Relaxed structures: F-43m BN(100) on Fm-3m Ba2MgWO6(100)

10 cells of BN(100) on 2 of Ba2MgWO6(100), with [02-1] along [001]; the film is strained by +0.0% and +0.0% in the plane and +0.0% along its normal. The learned potential PET-MAD placed the film on the substrate, for up to three pairs of terminations. DFT then relaxed up to 6 Å on each side of the interface, with the rest of the substrate held and the rest of the film rigid, and the same atoms of each slab alone.

The strained slab of F-43m BN(100) alone (80 B and 80 N atoms), relaxed in r2SCAN+rVV10:
160
Lattice="5.7104 5.7104 0 -5.7104 5.7104 0 0 0 26.88" pbc="T T F"
B 1.904 2.357 6.714
B -1.522 3.498 6.715
B 3.051 5.785 6.714
B -0.378 6.927 6.717
B 0.766 10.356 6.712
N 0.773 1.791 7.111
N -2.651 2.933 7.114
N -0.391 4.061 7.113
N -3.814 5.211 7.113
N 1.92 5.22 7.113
N 4.181 6.35 7.113
N -1.509 6.362 7.116
N 0.753 7.492 7.115
N -2.676 8.632 7.115
N -0.364 9.79 7.111
B 0.194 2.927 8.02
B -3.232 4.073 8.017
B 2.478 4.072 8.02
B -0.946 5.212 8.017
B 4.764 5.214 8.019
B -4.379 6.355 8.02
B 1.333 6.354 8.02
B -2.093 7.497 8.021
B 3.617 7.495 8.02
B 0.195 8.643 8.018
N -0.946 2.348 8.931
N 1.33 3.512 8.934
N 3.629 4.629 8.932
N -2.095 4.655 8.931
N -5.525 5.797 8.938
N 0.196 5.775 8.936
N -3.23 6.912 8.933
N 2.47 6.934 8.933
N -0.953 8.082 8.929
N 1.345 9.197 8.933
B -0.379 1.22 9.836
B 1.907 2.358 9.834
B -1.52 3.502 9.834
B 0.764 4.643 9.835
B -2.661 5.783 9.836
B 3.05 5.782 9.834
B -0.379 6.93 9.835
B 1.908 8.066 9.836
B -1.519 9.209 9.835
B 0.766 10.35 9.833
N 0.764 1.788 10.735
N -2.662 2.93 10.735
N -0.378 4.072 10.735
N -3.804 5.214 10.735
N 1.907 5.214 10.735
N -1.52 6.356 10.735
N 4.191 6.356 10.735
N 0.764 7.498 10.735
N -2.662 8.64 10.735
N -0.378 9.782 10.735
B 0.193 2.93 11.638
B -3.233 4.072 11.638
B 2.478 4.072 11.638
B -0.949 5.214 11.638
B 4.762 5.214 11.638
B -4.375 6.356 11.638
B 1.335 6.356 11.638
B -2.091 7.498 11.638
B 3.62 7.498 11.638
B 0.193 8.64 11.638
N -0.949 2.359 12.541
N 1.335 3.501 12.541
N -2.091 4.643 12.541
N 3.62 4.643 12.541
N -5.517 5.785 12.541
N 0.193 5.785 12.541
N -3.233 6.927 12.541
N 2.478 6.927 12.541
N -0.949 8.069 12.541
N 1.335 9.211 12.541
B -0.378 1.217 13.444
B 1.906 2.359 13.444
B -1.52 3.501 13.444
B 0.764 4.643 13.444
B -2.662 5.785 13.444
B 3.048 5.785 13.444
B -0.378 6.927 13.444
B 1.906 8.069 13.444
B -1.52 9.211 13.444
B 0.764 10.353 13.444
N 0.764 1.788 14.347
N -2.662 2.93 14.347
N -0.378 4.072 14.347
N -3.804 5.214 14.347
N 1.907 5.214 14.347
N -1.52 6.356 14.347
N 4.191 6.356 14.347
N 0.764 7.498 14.347
N -2.662 8.64 14.347
N -0.378 9.782 14.347
B 0.193 2.93 15.25
B -3.233 4.072 15.25
B 2.478 4.072 15.25
B -0.949 5.214 15.25
B 4.762 5.214 15.25
B -4.375 6.356 15.25
B 1.335 6.356 15.25
B -2.091 7.498 15.25
B 3.62 7.498 15.25
B 0.193 8.64 15.25
N -0.949 2.359 16.153
N 1.335 3.501 16.153
N -2.091 4.643 16.153
N 3.62 4.643 16.153
N -5.517 5.785 16.153
N 0.193 5.785 16.153
N -3.233 6.927 16.153
N 2.478 6.927 16.153
N -0.949 8.069 16.153
N 1.335 9.211 16.153
B -0.377 1.217 17.043
B 1.907 2.359 17.042
B -1.519 3.501 17.042
B 0.765 4.643 17.043
B -2.661 5.785 17.043
B 3.049 5.785 17.042
B -0.377 6.927 17.042
B 1.907 8.069 17.043
B -1.519 9.211 17.043
B 0.765 10.354 17.042
N 0.776 1.793 17.949
N -2.651 2.936 17.949
N -0.391 4.066 17.95
N -3.817 5.208 17.95
N 1.918 5.22 17.949
N 4.178 6.35 17.95
N -1.509 6.362 17.949
N 0.752 7.492 17.95
N -2.675 8.634 17.95
N -0.367 9.788 17.949
B 0.193 2.929 18.857
B -3.234 4.072 18.857
B 2.477 4.073 18.857
B -0.95 5.215 18.857
B 4.761 5.213 18.857
B -4.376 6.357 18.857
B 1.335 6.356 18.857
B -2.092 7.498 18.857
B 3.619 7.499 18.857
B 0.193 8.641 18.857
N -0.947 2.35 19.761
N 1.33 3.508 19.765
N -2.097 4.65 19.765
N 3.621 4.634 19.761
N -5.523 5.792 19.765
N 0.195 5.776 19.761
N -3.231 6.918 19.761
N 2.472 6.934 19.765
N -0.955 8.076 19.765
N 1.337 9.202 19.761
B -0.38 1.217 20.146
B 0.762 4.643 20.146
B -2.664 5.785 20.146
B 1.904 8.069 20.146
B -1.522 9.211 20.146
